Relaxed structures: In0.1875Ga0.8125As0.5625P0.4375/In0.125Al0.875As on GaAs(001)

Each layer is strained to the substrate's lattice, and an alloy is one quasirandom cell.

A superlattice of the two layers (Al20As37Ga20In8P11), relaxed in r2SCAN:
96
Lattice="7.9917 0 0 0 7.9917 0 0 0 34.2114" pbc="T T T"
Ga 0.025 4.009 0.731
Ga 3.975 4.016 0.722
In 0.066 7.967 0.745
Ga 3.932 7.953 0.761
As 5.978 3.991 2.113
As 2.021 4.016 2.169
P 2.096 7.961 2.249
As 5.905 7.985 2.187
Ga 2.077 1.967 3.543
Ga 5.926 2.009 3.561
Ga 2.039 6.011 3.599
Ga 5.967 5.971 3.556
P 7.975 5.929 4.829
As 0.007 2.058 4.875
P 4.027 5.999 4.932
P 3.999 1.98 4.96
Ga 4.009 4.008 6.224
Ga 7.972 4.065 6.262
Ga 4.021 7.964 6.32
In 7.966 7.924 6.369
As 2.02 4.103 7.607
As 5.961 4.012 7.699
P 2.113 7.88 7.709
P 5.88 7.982 7.804
In 2.027 1.986 9.09
Ga 5.94 1.978 9.106
Ga 2.089 6.007 9.128
Ga 5.907 6.02 9.146
As 7.892 2.065 10.543
As 0.007 5.939 10.453
P 3.991 6.009 10.568
As 4.074 1.984 10.66
Ga 4.009 4.068 11.931
Ga 7.966 4.025 11.967
Ga 3.98 7.922 12.019
In 0.025 7.974 12.059
As 2.021 4.007 13.336
As 5.96 4.038 13.393
P 2.114 7.98 13.474
As 5.89 7.96 13.53
Ga 2.091 1.992 14.761
Ga 5.905 2.04 14.821
Ga 2.039 5.998 14.785
Ga 5.959 5.958 14.905
As 0.019 2.093 16.09
P 0.043 5.908 16.09
P 3.978 2.019 16.231
P 3.953 5.978 16.218
Al 0.043 4.055 17.543
Al 3.967 7.981 17.532
Al 3.96 4.013 17.562
In 0.032 7.952 17.563
As 6.002 4.108 18.905
As 1.997 4.004 19.037
As 5.888 7.893 19.002
As 2.108 0.005 19.113
Al 2.01 2.019 20.488
In 5.987 2.028 20.459
Al 2.018 5.985 20.493
Al 5.976 5.976 20.474
As 4.002 5.983 21.929
As 7.987 5.996 21.896
As 0.092 2.001 21.984
As 3.907 2.01 22.003
Al 0.012 4.016 23.361
Al 3.987 4.011 23.368
Al 0.011 7.977 23.36
Al 3.987 7.978 23.367
As 5.997 0.001 24.781
As 2.008 4.008 24.784
As 5.986 3.997 24.766
As 1.996 7.983 24.798
Al 2.012 2.01 26.202
Al 5.98 2.008 26.201
Al 2.011 5.985 26.201
Al 5.979 5.986 26.198
As 0.001 2.091 27.585
As 0.007 5.899 27.567
As 3.985 6.004 27.637
As 3.996 1.987 27.658
Al 0.015 4.007 29.09
Al 3.988 4.008 29.055
In 0.022 7.981 29.103
Al 3.978 7.977 29.096
As 2.023 3.993 30.522
As 5.978 4.087 30.458
As 5.894 7.892 30.573
As 2.101 0.001 30.658
Al 2.037 2.036 32.012
In 5.954 2.024 32.039
Al 2.025 5.953 32.007
Al 5.962 5.957 32.025
As 0.006 5.897 33.385
As 0.11 2.086 33.471
As 3.983 5.981 33.484
As 3.883 1.992 33.592
